Relaxed surfaces of VNiB (Pnma)

Miller indices refer to the conventional cell with roughly a = 5.6 Å, b = 3.1 Å, c = 6.5 Å. A slab's termination, or an adsorbate's site, needn't be the most stable one. Unless it was free, the lattice is the bulk crystal's, which may come from another functional.

A (101) slab (12 B, 12 Ni and 12 V atoms), relaxed in r2SCAN:
36
Lattice="3.1467 0 0 0 8.5144 0 0 0 26.479" pbc="T T F"
Ni 0.787 1.466 7.311
B 2.36 6.353 7.625
Ni 0.787 5.125 7.767
V 2.36 3.138 8.264
V 0.787 7.647 8.346
B 2.36 0.861 8.43
B 0.787 4.004 9.566
V 2.36 5.715 9.662
V 0.787 1.719 9.879
Ni 2.36 8.278 10.223
B 0.787 7.021 10.644
Ni 2.36 3.433 10.803
Ni 0.787 5.077 11.5
B 2.36 1.499 11.596
Ni 0.787 0.236 11.973
V 2.36 6.816 12.383
V 0.787 2.766 12.643
B 2.36 4.501 12.703
V 2.36 0.877 13.836
B 0.787 7.656 13.776
V 0.787 5.341 14.096
Ni 2.36 3.407 14.506
B 0.787 2.144 14.883
Ni 2.36 7.08 14.979
Ni 0.787 0.209 15.676
B 2.36 5.136 15.836
Ni 0.787 3.878 16.256
V 2.36 1.924 16.6
V 0.787 6.442 16.817
B 2.36 8.153 16.913
B 0.787 2.781 18.049
V 2.36 4.51 18.133
V 0.787 0.505 18.215
Ni 2.36 7.032 18.712
B 0.787 5.804 18.854
Ni 2.36 2.176 19.168

A (201) slab (20 B, 20 Ni and 20 V atoms), relaxed in r2SCAN:
60
Lattice="3.1467 0 0 0 14.0335 0 0 0 26.5737" pbc="T T F"
Ni 2.36 13.977 7.273
B 0.787 12.704 7.437
Ni 0.787 10.635 7.529
V 0.787 1.937 7.624
V 0.787 8.089 7.937
B 0.787 4.46 8.073
B 2.36 9.65 8.409
V 2.36 5.983 8.466
Ni 2.36 3.459 8.707
V 2.36 11.968 8.861
B 2.36 1.314 9.018
Ni 0.787 13.986 9.059
B 0.787 6.822 9.846
Ni 2.36 8.136 9.853
V 0.787 10.101 10.032
Ni 0.787 4.73 10.073
V 0.787 2.19 10.408
B 0.787 12.397 10.454
V 2.36 0.035 11.011
B 2.36 3.836 11.026
V 2.36 6.122 11.446
Ni 2.36 11.506 11.418
Ni 0.787 8.081 11.632
B 2.36 9.415 11.625
B 0.787 0.928 12.376
Ni 2.36 2.246 12.387
V 0.787 4.208 12.617
Ni 0.787 12.864 12.58
B 0.787 6.504 13.03
V 0.787 10.305 12.99
B 2.36 11.949 13.544
V 2.36 8.148 13.584
V 2.36 0.212 13.957
Ni 2.36 5.59 13.994
Ni 0.787 2.174 14.187
B 2.36 3.492 14.198
B 0.787 9.039 14.949
Ni 2.36 10.373 14.942
V 0.787 12.332 15.128
Ni 0.787 6.948 15.156
B 0.787 0.584 15.548
V 0.787 4.385 15.562
B 2.36 6.057 16.12
V 2.36 2.23 16.166
V 2.36 8.353 16.542
Ni 2.36 13.724 16.501
Ni 0.787 10.318 16.72
B 2.36 11.632 16.728
Ni 2.36 4.468 17.515
B 0.787 3.106 17.556
V 0.787 6.485 17.713
Ni 0.787 0.961 17.866
V 0.787 12.471 18.107
B 0.787 8.804 18.164
B 2.36 13.994 18.501
V 2.36 10.365 18.637
V 2.36 2.482 18.949
Ni 2.36 7.819 19.045
B 2.36 5.75 19.137
Ni 0.787 4.476 19.301

A (302) slab (28 B, 28 Ni and 28 V atoms), relaxed in r2SCAN:
84
Lattice="3.1467 0 0 0 22.3022 0 0 0 25.2243" pbc="T T F"
Ni 2.36 0.456 7.355
V 0.787 13.738 7.47
Ni 2.36 5.447 7.709
V 0.787 7.47 7.841
B 2.36 15.177 7.831
Ni 0.787 19.542 7.829
B 2.36 20.824 7.853
B 0.787 4.23 8.036
B 0.787 10.017 8.002
V 2.36 17.488 7.975
Ni 0.787 2.202 8.245
V 2.36 11.582 8.187
Ni 2.36 9.104 8.751
V 0.787 21.912 8.938
B 2.36 1.37 9.239
V 0.787 15.833 9.24
B 2.36 7.02 9.307
Ni 2.36 13.845 9.375
B 0.787 18.134 9.375
V 2.36 3.664 9.538
Ni 0.787 5.679 9.492
B 0.787 12.561 9.472
V 2.36 19.815 9.768
Ni 0.787 10.516 9.951
Ni 2.36 17.346 10.489
V 0.787 8.037 10.595
V 0.787 1.904 10.86
Ni 2.36 22.224 10.864
B 2.36 9.733 11.012
B 2.36 15.312 10.951
B 0.787 20.889 11.022
B 0.787 4.246 11.063
Ni 0.787 14.005 11.125
V 2.36 12.037 11.16
V 2.36 5.96 11.429
Ni 0.787 18.843 11.477
Ni 2.36 3.434 12.11
V 0.787 16.369 12.183
B 2.36 1.364 12.516
V 0.787 10.276 12.548
B 2.36 18.061 12.543
Ni 2.36 8.303 12.552
Ni 0.787 0.058 12.672
B 0.787 6.997 12.708
B 0.787 12.602 12.681
V 2.36 20.387 12.676
V 2.36 14.295 13.042
Ni 0.787 4.927 13.114
Ni 2.36 11.821 13.747
V 0.787 2.401 13.795
Ni 2.36 16.658 14.099
V 0.787 18.627 14.065
B 2.36 4.116 14.161
B 2.36 9.775 14.202
B 0.787 20.931 14.212
B 0.787 15.351 14.273
V 2.36 6.457 14.364
Ni 0.787 8.439 14.36
V 2.36 0.324 14.629
Ni 0.787 13.317 14.735
Ni 2.36 20.148 15.273
V 0.787 10.848 15.456
Ni 2.36 2.682 15.732
V 0.787 4.697 15.686
B 2.36 12.529 15.85
Ni 0.787 16.819 15.85
B 2.36 18.103 15.752
B 0.787 1.341 15.917
B 0.787 6.991 15.986
V 2.36 14.831 15.985
V 2.36 8.751 16.286
Ni 0.787 21.56 16.473
Ni 2.36 6.159 16.979
V 0.787 19.082 17.037
B 2.36 4.132 17.188
V 0.787 13.176 17.249
B 2.36 20.646 17.222
V 2.36 0.891 17.383
B 0.787 9.839 17.371
Ni 2.36 11.122 17.395
B 0.787 15.486 17.393
Ni 0.787 2.914 17.515
V 2.36 16.925 17.754
Ni 0.787 7.905 17.869

A (302) slab (28 B, 28 Ni and 28 V atoms), relaxed in r2SCAN:
84
Lattice="3.1467 0 0 0 22.3022 0 0 0 26.0404" pbc="T T F"
Ni 2.36 19.36 7.331
V 0.787 21.377 7.454
B 0.787 1.621 7.605
B 0.787 18.113 7.636
V 2.36 3.119 7.877
Ni 0.787 16.071 7.967
Ni 2.36 0.695 8.363
V 0.787 13.598 8.654
Ni 2.36 5.525 8.842
B 2.36 20.905 8.907
B 0.787 4.169 9.038
V 0.787 7.413 8.992
B 2.36 15.194 8.956
V 2.36 17.541 9.138
Ni 0.787 19.561 9.104
B 0.787 10.005 9.165
V 2.36 11.567 9.397
Ni 0.787 2.106 9.561
Ni 2.36 9.073 9.901
V 0.787 21.935 10.179
B 2.36 7.015 10.483
V 0.787 15.822 10.522
B 2.36 1.346 10.603
Ni 2.36 13.855 10.562
V 2.36 3.674 10.713
Ni 0.787 5.646 10.65
B 0.787 12.55 10.681
B 0.787 18.145 10.675
V 2.36 19.869 11.03
Ni 0.787 10.499 11.123
V 0.787 8.011 11.746
Ni 2.36 17.366 11.737
V 0.787 1.917 12.122
Ni 2.36 22.23 12.127
B 0.787 4.24 12.25
B 2.36 9.72 12.165
B 2.36 15.317 12.192
V 2.36 12.034 12.34
Ni 0.787 14.001 12.342
B 0.787 20.917 12.275
V 2.36 5.941 12.59
Ni 0.787 18.851 12.726
Ni 2.36 3.451 13.315
V 0.787 16.361 13.45
Ni 2.36 8.301 13.698
V 0.787 10.268 13.7
B 2.36 1.385 13.766
B 0.787 6.986 13.848
B 2.36 18.063 13.791
Ni 0.787 0.072 13.913
B 0.787 12.583 13.875
V 2.36 20.385 13.918
Ni 0.787 4.936 14.304
V 2.36 14.291 14.294
Ni 2.36 11.804 14.917
V 0.787 2.433 15.011
V 0.787 18.629 15.328
B 2.36 4.157 15.365
B 2.36 9.753 15.359
Ni 2.36 16.656 15.39
B 0.787 20.956 15.437
V 2.36 6.481 15.519
Ni 0.787 8.447 15.478
B 0.787 15.287 15.557
V 2.36 0.367 15.862
Ni 0.787 13.229 16.139
Ni 2.36 20.197 16.479
V 0.787 10.735 16.643
Ni 2.36 2.741 16.937
V 0.787 4.762 16.902
B 2.36 12.297 16.875
V 2.36 14.889 17.049
B 2.36 18.133 17.002
B 0.787 1.398 17.133
B 0.787 7.108 17.084
Ni 0.787 16.777 17.198
V 2.36 8.704 17.386
Ni 0.787 21.607 17.677
Ni 2.36 6.231 18.073
V 0.787 19.183 18.163
B 2.36 4.19 18.405
B 2.36 20.682 18.436
V 2.36 0.925 18.586
Ni 0.787 2.942 18.709

A (301) slab (24 B, 24 Ni and 24 V atoms), relaxed in r2SCAN:
72
Lattice="3.1467 0 0 0 20.1084 0 0 0 24.7204" pbc="T T F"
B 0.787 2.943 7.51
V 2.36 16.336 7.545
Ni 0.787 9.099 7.721
V 0.787 6.51 7.807
B 0.787 11.179 7.905
Ni 2.36 12.448 7.852
Ni 0.787 18.453 7.885
Ni 2.36 1.753 7.975
V 2.36 4.371 8.055
B 2.36 19.731 8.224
V 0.787 14.53 8.378
B 2.36 8.011 8.476
B 0.787 16.691 9.033
V 2.36 10.249 9.214
V 0.787 0.372 9.511
Ni 0.787 2.903 9.493
B 0.787 5.017 9.535
Ni 0.787 12.233 9.647
Ni 2.36 6.327 9.713
B 2.36 13.554 9.787
V 2.36 18.219 9.81
Ni 2.36 15.64 9.949
V 0.787 8.25 10.141
B 2.36 1.911 10.324
B 0.787 10.478 10.844
V 2.36 4.118 11.023
Ni 0.787 16.849 11.237
V 0.787 14.252 11.299
B 0.787 18.946 11.287
Ni 2.36 0.147 11.471
Ni 0.787 6.04 11.471
B 2.36 7.361 11.639
V 2.36 12.042 11.602
Ni 2.36 9.454 11.697
V 0.787 2.066 11.948
B 2.36 15.814 12.082
B 0.787 4.294 12.639
V 2.36 18.042 12.772
Ni 0.787 10.654 13.024
V 0.787 8.067 13.118
B 0.787 12.748 13.082
Ni 2.36 14.069 13.249
Ni 0.787 19.962 13.25
B 2.36 1.162 13.434
V 2.36 5.857 13.421
Ni 2.36 3.26 13.483
V 0.787 15.99 13.698
B 2.36 9.63 13.877
B 0.787 18.197 14.396
V 2.36 11.858 14.579
Ni 0.787 4.469 14.772
V 0.787 1.89 14.91
B 0.787 6.555 14.933
Ni 0.787 13.782 15.007
Ni 2.36 7.876 15.073
B 2.36 15.091 15.185
Ni 2.36 17.206 15.227
V 2.36 19.736 15.21
V 0.787 9.859 15.506
B 2.36 3.418 15.687
B 0.787 12.097 16.245
V 2.36 5.578 16.343
B 0.787 0.378 16.496
V 0.787 15.737 16.666
Ni 0.787 18.356 16.745
Ni 2.36 1.655 16.836
B 2.36 8.929 16.815
Ni 0.787 7.661 16.868
V 2.36 13.599 16.913
Ni 2.36 11.009 16.999
V 0.787 3.773 17.176
B 2.36 17.166 17.21
